Relaxed structures from a DFT study of Ir(CH2CCH2)(CO)3 adsorbed on Si-terminated IrSi(011) (axes b < a < c)

They can include metastable forms and reference structures, such as a clean host or a free molecule. Learned potentials proposed many of the starting structures, and made any amorphous part.

A slab (C6H4Ir49O3Si48), relaxed in rev-vdW-DF2 with the first 48 atoms held:
110
Lattice="13.176 0 0 -5.5698 11.9409 0 0 0 25" pbc="T T F"
Si 6.923 2.416 6
Si -0.296 2.818 6
Si 2.237 5.401 6
Si 8.194 5.803 6
Si -2.449 8.386 6
Si 3.507 8.788 6
Si 6.04 11.371 6
Si -1.179 11.774 6
Ir 0.398 0.6 6.788
Ir 4.62 2.107 6.788
Ir 8.888 3.585 6.788
Ir -0.066 5.092 6.788
Ir 4.201 6.571 6.788
Ir 8.423 8.078 6.788
Ir -0.485 9.556 6.788
Ir 3.737 11.063 6.788
Ir 6.696 0.194 7.05
Ir 10.963 1.672 7.05
Ir 2.009 3.179 7.05
Ir 6.277 4.657 7.05
Ir -2.677 6.164 7.05
Ir 1.59 7.643 7.05
Ir 5.812 9.15 7.05
Ir -3.096 10.628 7.05
Si 2.703 0.961 7.837
Si 8.66 1.364 7.837
Si 11.193 3.947 7.837
Si 3.973 4.349 7.837
Si 6.506 6.932 7.837
Si -0.713 7.334 7.837
Si 1.82 9.917 7.837
Si 7.777 10.319 7.837
Si 12.434 0.724 8.916
Si 5.215 1.126 8.916
Si 7.747 3.709 8.916
Si 0.528 4.111 8.916
Si 3.061 6.694 8.916
Si 9.018 7.096 8.916
Si -1.625 9.68 8.916
Si 4.331 10.082 8.916
Ir 10.131 0.415 9.704
Ir 1.222 1.894 9.704
Ir 5.444 3.401 9.704
Ir 9.712 4.879 9.704
Ir 0.758 6.386 9.704
Ir 5.025 7.864 9.704
Ir -3.929 9.371 9.704
Ir 0.339 10.849 9.704
Ir 7.538 1.527 9.93
Ir -1.385 2.968 9.914
Ir 2.843 4.487 9.915
Ir 2.427 8.94 9.909
Ir 6.634 10.473 9.873
Ir -2.266 11.924 9.904
Ir 7.11 5.955 10.013
Ir -1.855 7.463 9.999
Si 3.509 2.266 10.71
Si -1.166 5.241 10.738
Si 7.31 8.278 10.662
Si 0.154 8.621 10.708
Si 2.623 11.233 10.718
Si -4.563 11.601 10.733
Si 9.524 2.629 10.756
Si 4.809 5.626 10.762
Si 8.597 5.037 11.804
Si 0.054 2.1 11.884
Si 6.096 2.502 11.884
Si 1.45 5.45 11.858
Si 3.911 8.062 11.89
Si -3.341 8.451 11.918
Si -0.812 11.069 11.874
Si 5.21 11.424 11.862
Ir 5.951 9.198 12.424
Ir 2.089 3.229 12.542
Ir -3.126 10.759 12.544
Ir 6.817 0.272 12.562
Ir 10.95 1.793 12.62
Ir 1.618 7.79 12.562
Ir 7.844 7.156 12.727
Ir -1.019 8.808 12.724
Ir 4.14 1.312 12.767
Ir 8.359 2.854 12.829
Ir -0.542 4.325 12.811
Ir 3.694 5.838 12.816
Ir -2.596 6.304 12.784
Ir 3.275 10.263 12.763
Ir 7.439 11.768 12.775
Ir 6.307 4.734 12.938
Si 9.068 0.583 13.439
Si 1.801 0.991 13.4
Si 4.283 3.573 13.395
Si -0.204 6.581 13.387
Si 0.937 9.985 13.381
Si 10.407 3.891 13.565
Si 5.559 7.122 13.643
Si 8.097 9.551 13.575
Ir 8.674 5.338 14.662
C 6.725 4.414 14.85
C -2.723 6.476 14.784
C 7.749 7.37 14.896
H -3.661 8.63 15.334
C 8.421 8.664 15.266
C 6.306 7.315 15.393
O -2.112 6.902 15.704
O 6.197 3.943 15.805
H 6 8.239 15.907
H 6.079 6.457 16.039
H 8.021 9.142 16.172
C 8.969 4.716 16.402
O 9.141 4.362 17.484

A slab (C6H4Ir49O3Si48), relaxed in rev-vdW-DF2 with the first 48 atoms held:
110
Lattice="13.176 0 0 -5.5698 11.9409 0 0 0 25" pbc="T T F"
Si 6.923 2.416 6
Si -0.296 2.818 6
Si 2.237 5.401 6
Si 8.194 5.803 6
Si -2.449 8.386 6
Si 3.507 8.788 6
Si 6.04 11.371 6
Si -1.179 11.774 6
Ir 0.398 0.6 6.788
Ir 4.62 2.107 6.788
Ir 8.888 3.585 6.788
Ir -0.066 5.092 6.788
Ir 4.201 6.571 6.788
Ir 8.423 8.078 6.788
Ir -0.485 9.556 6.788
Ir 3.737 11.063 6.788
Ir 6.696 0.194 7.05
Ir 10.963 1.672 7.05
Ir 2.009 3.179 7.05
Ir 6.277 4.657 7.05
Ir -2.677 6.164 7.05
Ir 1.59 7.643 7.05
Ir 5.812 9.15 7.05
Ir -3.096 10.628 7.05
Si 2.703 0.961 7.837
Si 8.66 1.364 7.837
Si 11.193 3.947 7.837
Si 3.973 4.349 7.837
Si 6.506 6.932 7.837
Si -0.713 7.334 7.837
Si 1.82 9.917 7.837
Si 7.777 10.319 7.837
Si 12.434 0.724 8.916
Si 5.215 1.126 8.916
Si 7.747 3.709 8.916
Si 0.528 4.111 8.916
Si 3.061 6.694 8.916
Si 9.018 7.096 8.916
Si -1.625 9.68 8.916
Si 4.331 10.082 8.916
Ir 10.131 0.415 9.704
Ir 1.222 1.894 9.704
Ir 5.444 3.401 9.704
Ir 9.712 4.879 9.704
Ir 0.758 6.386 9.704
Ir 5.025 7.864 9.704
Ir -3.929 9.371 9.704
Ir 0.339 10.849 9.704
Ir 7.52 1.512 9.901
Ir -1.382 2.969 9.91
Ir 2.832 4.484 9.912
Ir 7.104 5.939 9.903
Ir -1.856 7.46 9.896
Ir 6.631 10.447 9.941
Ir -2.256 11.927 9.906
Ir 2.438 8.965 10.019
Si 3.511 2.268 10.723
Si 9.502 2.643 10.741
Si -1.178 5.245 10.711
Si 4.838 5.601 10.732
Si 7.327 8.219 10.69
Si 0.118 8.624 10.716
Si 2.601 11.269 10.706
Si -4.533 11.597 10.679
Si 3.88 7.952 11.821
Si 0.069 2.103 11.877
Si 6.098 2.434 11.874
Si 8.532 5.067 11.879
Si 1.414 5.416 11.875
Si -3.298 8.401 11.852
Si -0.79 11.026 11.876
Si 5.173 11.439 11.855
Ir 6.843 0.203 12.546
Ir -2.601 6.192 12.519
Ir -3.115 10.739 12.536
Ir 10.931 1.792 12.586
Ir 2.124 3.196 12.574
Ir 6.246 4.764 12.615
Ir 5.896 9.206 12.598
Ir 3.652 5.775 12.743
Ir 7.917 7.269 12.729
Ir 1.587 7.728 12.721
Ir -1.055 8.79 12.72
Ir 7.442 11.765 12.665
Ir 4.161 1.267 12.758
Ir 8.323 2.83 12.789
Ir -0.546 4.283 12.775
Ir 3.238 10.136 12.806
Si 1.804 0.969 13.386
Si 4.383 3.533 13.424
Si 10.294 3.987 13.408
Si -0.388 6.561 13.357
Si 8.994 0.664 13.51
Si 8.256 9.53 13.465
Si 5.624 6.896 13.632
Si 0.83 10.031 13.625
C 6.221 9.413 14.567
C 3.692 10.578 14.668
C 1.859 7.996 14.758
Ir 4.494 8.765 15.083
O 7.357 9.621 15.106
O 3.762 11.77 15.124
H 3.079 6.293 15.277
C 1.056 9.161 15.314
C 2.678 7.259 15.596
H 0.071 8.8 15.657
H 1.554 9.686 16.143
H 2.537 7.376 16.677
C 4.811 8.575 16.898
O 5.039 8.495 18.029
